Relaxed surfaces of AsY3Zn2Al2Si4 (R3m)

Miller indices refer to the conventional cell with roughly a = 4.1 Å, c = 49.7 Å. A slab's termination, or an adsorbate's site, needn't be the most stable one. Unless it was free, the lattice is the bulk crystal's, which may come from another functional.

A (01-18) slab (8 Al, 4 As, 16 Si, 12 Y and 8 Zn atoms), relaxed in r2SCAN with the first 22 atoms held:
48
Lattice="4.1139 0 0 0 19.372 0 0 0 26.7725" pbc="T T F"
Zn 0 9.405 10.966
Si 0 0.632 11.48
Si 2.057 8.265 11.687
Y 2.057 17.92 11.67
Y 0 6.201 11.889
As 0 15.87 11.879
Si 2.057 4.084 12.06
Y 2.057 13.856 12.108
Si 0 11.719 12.268
Al 0 2.806 12.703
Al 2.057 10.443 12.913
Zn 0 0.018 13.86
Zn 2.057 7.658 14.071
Si 2.057 18.257 14.585
Si 0 6.518 14.792
Y 0 16.173 14.775
Y 2.057 4.454 14.994
As 2.057 14.123 14.984
Si 0 2.337 15.165
Y 0 12.109 15.213
Si 2.057 9.971 15.373
Al 2.057 1.059 15.808
Zn 0 3.52 8.173
Si 2.057 2.327 8.288
Zn 2.057 11.18 8.403
Si 0 9.981 8.528
Y 0 0.294 8.662
As 2.057 17.621 8.715
Si 0 5.877 8.847
Y 2.057 7.982 8.861
Si 2.057 13.537 9.059
Y 0 15.659 9.07
Al 2.057 4.625 9.583
Al 0 12.294 9.802
Zn 2.057 1.799 10.73
Al 0 8.678 16.054
Zn 2.057 17.443 16.918
Zn 0 5.748 17.131
Y 2.057 14.319 17.802
Si 0 16.39 17.874
Y 0 2.651 17.981
Si 2.057 4.699 18.087
Y 2.057 10.379 18.17
As 0 12.367 18.165
Si 2.057 0.642 18.33
Al 0 18.708 18.395
Al 2.057 7.023 18.624
Si 0 8.328 18.583

A (0001) slab (2 Al, 1 As, 4 Si, 3 Y and 2 Zn atoms), relaxed in r2SCAN with the first 4 atoms held:
12
Lattice="4.1139 0 0 -2.0569 3.5627 0 0 0 30.3232" pbc="T T F"
Y 2.057 1.188 13.557
Si 0 2.375 15.279
Zn 0 0 15.911
Al 0 2.375 17.774
Al 0 0 7.862
Si 2.057 1.188 8.259
Y 0 2.375 10.276
As 0 0 11.867
Si 0 0 18.548
Y 2.057 1.188 20.366
Si 0 2.375 22.07
Zn 0 0 22.379

A (0 1 -1 11) slab (8 Al, 4 As, 16 Si, 12 Y and 8 Zn atoms), relaxed in r2SCAN with the first 20 atoms held:
48
Lattice="4.1139 0 0 2.0569 21.3462 0 0 0 25.832" pbc="T T F"
Y 4.114 14.953 10.748
As 2.057 16.979 10.814
Y 4.114 19.038 10.905
Al 4.114 11.459 11.047
Si 2.057 21.127 11.02
Zn 4.114 8.535 11.788
Si 2.057 3.112 12.096
Y 4.114 5.232 12.235
Si 2.057 7.302 12.336
Al 4.114 1.754 12.547
Zn 2.057 20.173 13.285
Si 4.114 10.635 13.413
Y 2.057 12.773 13.565
As 4.114 14.799 13.632
Y 2.057 16.857 13.723
Si 4.114 18.947 13.838
Al 2.057 9.279 13.865
Zn 2.057 6.355 14.606
Si 4.114 0.932 14.914
Y 2.057 3.051 15.052
Si 4.114 15.023 7.688
As 4.114 19.17 7.931
Y 2.057 17.171 7.993
Si 2.057 1.921 8.104
Zn 4.114 3.11 8.16
Y 2.057 21.189 8.183
Al 2.057 13.939 8.343
Si 4.114 5.344 9.189
Si 4.114 9.442 9.429
Zn 2.057 10.623 9.375
Y 2.057 7.394 9.493
Al 2.057 3.991 9.727
Zn 2.057 1.032 10.439
Si 2.057 12.806 10.553
Si 4.114 5.147 15.251
Al 4.114 20.919 15.394
Zn 4.114 17.851 16.049
Y 4.114 10.665 16.249
Al 4.114 7.276 16.348
Si 2.057 8.568 16.333
Y 4.114 14.616 16.449
As 2.057 12.615 16.518
Si 2.057 16.64 16.817
Zn 4.114 3.893 17.337
Al 2.057 18.85 17.714
Y 4.114 0.911 17.796
Si 4.114 20.145 17.817
Si 2.057 2.89 17.995

A (0 1 -1 14) slab (10 Al, 5 As, 20 Si, 15 Y and 10 Zn atoms), relaxed in r2SCAN with the first 24 atoms held:
60
Lattice="4.1139 0 0 0 23.6947 0 0 0 29.0659" pbc="T T F"
Si 0 9.581 12.39
Al 2.057 8.181 12.678
Si 0 23.463 12.727
Y 2.057 11.685 12.796
Al 2.057 22.06 13.013
Y 2.057 1.856 13.116
Zn 2.057 5.189 13.066
As 0 13.689 13.103
Y 2.057 15.722 13.438
Zn 2.057 19.067 13.398
Si 0 3.9 13.463
Si 0 17.783 13.801
Si 2.057 7.081 14.929
Al 0 5.681 15.216
Y 0 9.185 15.334
Si 2.057 20.963 15.265
Zn 0 2.69 15.604
As 2.057 11.19 15.641
Al 0 19.56 15.551
Y 0 23.051 15.655
Zn 0 16.567 15.936
Si 2.057 1.4 16.001
Y 0 13.222 15.976
Si 2.057 15.283 16.339
Si 0 4.827 7.598
Al 2.057 3.655 8.118
Y 2.057 6.879 8.116
Si 0 8.912 8.309
Zn 2.057 10.092 8.507
Si 2.057 12.189 9.768
Si 2.057 2.095 10.024
Al 0 10.783 10.162
Y 0 14.212 10.337
Zn 0 7.73 10.515
As 2.057 16.219 10.512
Al 0 0.978 10.604
Y 0 4.39 10.607
Si 2.057 6.406 10.936
Y 0 18.182 10.99
Si 2.057 20.269 11.163
Zn 0 21.449 11.223
Si 0 4.582 17.441
Al 2.057 3.178 17.773
Al 2.057 17.214 17.769
Y 2.057 6.728 17.87
Si 0 18.504 17.895
Zn 2.057 0.074 18.068
Y 2.057 20.561 18.078
As 0 8.696 18.15
Zn 2.057 13.927 18.37
Y 2.057 10.786 18.516
Si 0 22.495 18.701
Si 0 12.897 18.965
Al 0 0.904 19.837
Si 2.057 2.173 20.109
Y 0 4.291 20.271
As 2.057 6.176 20.773
Zn 0 11.282 20.796
Y 0 8.216 20.974
Si 2.057 10.183 21.404
